Relaxed structures from a DFT study of interstitial Ni inside the layer in free-standing monolayer 1T-PtSe2

They can include metastable forms and reference structures, such as a clean host or a free molecule. Learned potentials proposed many of the starting structures, and made any amorphous part.

A slab (NiPt25Se50, charge -1, net moment 3 μB), relaxed in rev-vdW-DF2:
76
Lattice="18.5935 0 0 -9.2967 16.1024 0 0 0 19" pbc="T T F"
Se 16.497 1.363 7.988
Se 9.43 13.607 7.987
Pt 9.064 15.969 8.112
Se 1.897 1.095 8.153
Se 9.278 1.071 8.243
Se 13.003 1.099 8.208
Se 11.119 4.295 8.238
Se 14.823 4.362 8.22
Se 5.566 7.499 8.243
Se 9.278 7.482 8.238
Se 13.002 7.507 8.249
Se 0.013 10.742 8.243
Se 3.742 10.743 8.215
Se 7.453 10.712 8.207
Se 11.189 10.657 8.22
Se 1.878 13.971 8.216
Se 5.649 13.997 8.193
Se 5.535 1.052 8.261
Se -0.023 4.326 8.259
Se 3.677 4.266 8.262
Se 7.396 4.27 8.26
Se -1.863 7.529 8.271
Se 1.857 7.517 8.252
Se -3.708 10.724 8.271
Se -5.562 13.919 8.258
Se -1.858 13.952 8.252
Pt 11.169 0.008 9.549
Pt 14.922 0.052 9.504
Pt 12.994 3.237 9.548
Pt 9.3 9.636 9.548
Pt 5.592 9.669 9.549
Pt 3.762 12.907 9.518
Pt 7.506 12.898 9.503
Pt 1.797 3.194 9.582
Pt 5.534 3.195 9.588
Pt 9.271 3.211 9.574
Pt 16.683 3.305 9.559
Pt 3.703 6.43 9.577
Pt 7.416 6.423 9.574
Pt 11.139 6.431 9.572
Pt -3.731 6.469 9.594
Pt -0.002 6.461 9.594
Pt -5.56 9.638 9.594
Pt -1.839 9.673 9.592
Pt 1.882 9.679 9.559
Pt -7.389 12.796 9.559
Pt -3.702 12.871 9.594
Pt 0.027 12.892 9.559
Pt -5.631 16.061 9.58
Pt -1.876 16.094 9.577
Ni 0.142 0.081 10.59
Se 5.62 11.846 10.843
Se 3.772 15.046 10.844
Se 3.652 2.108 10.894
Se 7.411 2.133 10.903
Se 11.15 2.145 10.881
Se 14.859 2.171 10.859
Se -1.869 5.43 10.944
Se 1.845 5.369 10.914
Se 5.552 5.351 10.903
Se 9.277 5.356 10.901
Se 13.002 5.371 10.899
Se -3.692 8.603 10.938
Se 0.03 8.617 10.91
Se 3.731 8.602 10.887
Se 7.433 8.584 10.881
Se 11.151 8.575 10.898
Se -5.528 11.769 10.943
Se -1.819 11.82 10.91
Se 1.908 11.836 10.866
Se 9.31 11.784 10.858
Se -3.724 15.015 10.913
Se 0.018 15.032 10.887
Se 7.428 15.024 10.894
Se -0.114 2.342 11.013
Se -7.325 14.834 11.011

A slab (NiPt25Se50, charge -2, net moment 2 μB), relaxed in rev-vdW-DF2:
76
Lattice="18.5935 0 0 -9.2967 16.1024 0 0 0 19" pbc="T T F"
Pt -0.002 0.589 7.835
Se 2.276 1.24 8.008
Se 16.315 1.242 8.004
Se 0 4.222 8.281
Se 14.827 4.321 8.35
Se 5.64 1.06 8.402
Se 12.952 1.061 8.4
Se 3.766 4.32 8.351
Se 7.463 4.31 8.422
Se 11.129 4.311 8.421
Se -1.875 7.51 8.374
Se 1.875 7.51 8.374
Se 5.599 7.529 8.416
Se 12.994 7.529 8.416
Se -3.727 10.741 8.438
Se 0 10.735 8.413
Se 3.727 10.741 8.436
Se -5.575 13.941 8.441
Se 5.575 13.941 8.438
Se 9.296 1.071 8.451
Se 9.297 7.55 8.453
Se 7.449 10.776 8.463
Se 11.145 10.776 8.464
Se -1.858 13.957 8.455
Se 1.858 13.957 8.454
Se 9.299 14.107 8.543
Pt 1.879 3.184 9.597
Pt 16.715 3.184 9.595
Pt 3.73 0.001 9.695
Pt 14.862 0.002 9.691
Pt 5.587 3.221 9.712
Pt 13.006 3.222 9.711
Pt 0 6.404 9.653
Pt 3.719 6.435 9.714
Pt 14.874 6.435 9.714
Pt -1.856 9.643 9.728
Pt 1.857 9.644 9.728
Pt 9.296 3.225 9.765
Pt 7.44 6.454 9.759
Pt 11.153 6.454 9.759
Pt -5.577 9.666 9.765
Pt 5.577 9.667 9.764
Pt 9.297 9.697 9.79
Pt -7.42 12.926 9.805
Pt -3.721 12.879 9.776
Pt 0 12.868 9.767
Pt 3.721 12.879 9.774
Pt 7.422 12.928 9.802
Pt -1.851 16.094 9.786
Pt 1.851 16.094 9.785
Ni 9.302 15.945 10.196
Se 0 2.13 10.951
Se 3.698 2.153 10.984
Se 14.895 2.152 10.982
Se -1.828 5.312 10.981
Se 1.828 5.313 10.981
Se 5.565 5.361 11.05
Se 13.029 5.361 11.049
Se 0 8.548 11.032
Se 7.427 2.154 11.083
Se 11.167 2.154 11.082
Se 9.297 5.376 11.09
Se -3.696 8.567 11.069
Se 3.696 8.568 11.068
Se 7.43 8.599 11.094
Se 11.163 8.599 11.095
Se -5.546 11.79 11.12
Se -1.842 11.773 11.087
Se 1.843 11.773 11.086
Se 5.548 11.792 11.118
Se 9.296 11.863 11.103
Se -3.724 15.022 11.109
Se 0 14.999 11.125
Se 3.724 15.022 11.107
Se -7.329 15.032 11.165
Se 7.333 15.037 11.156
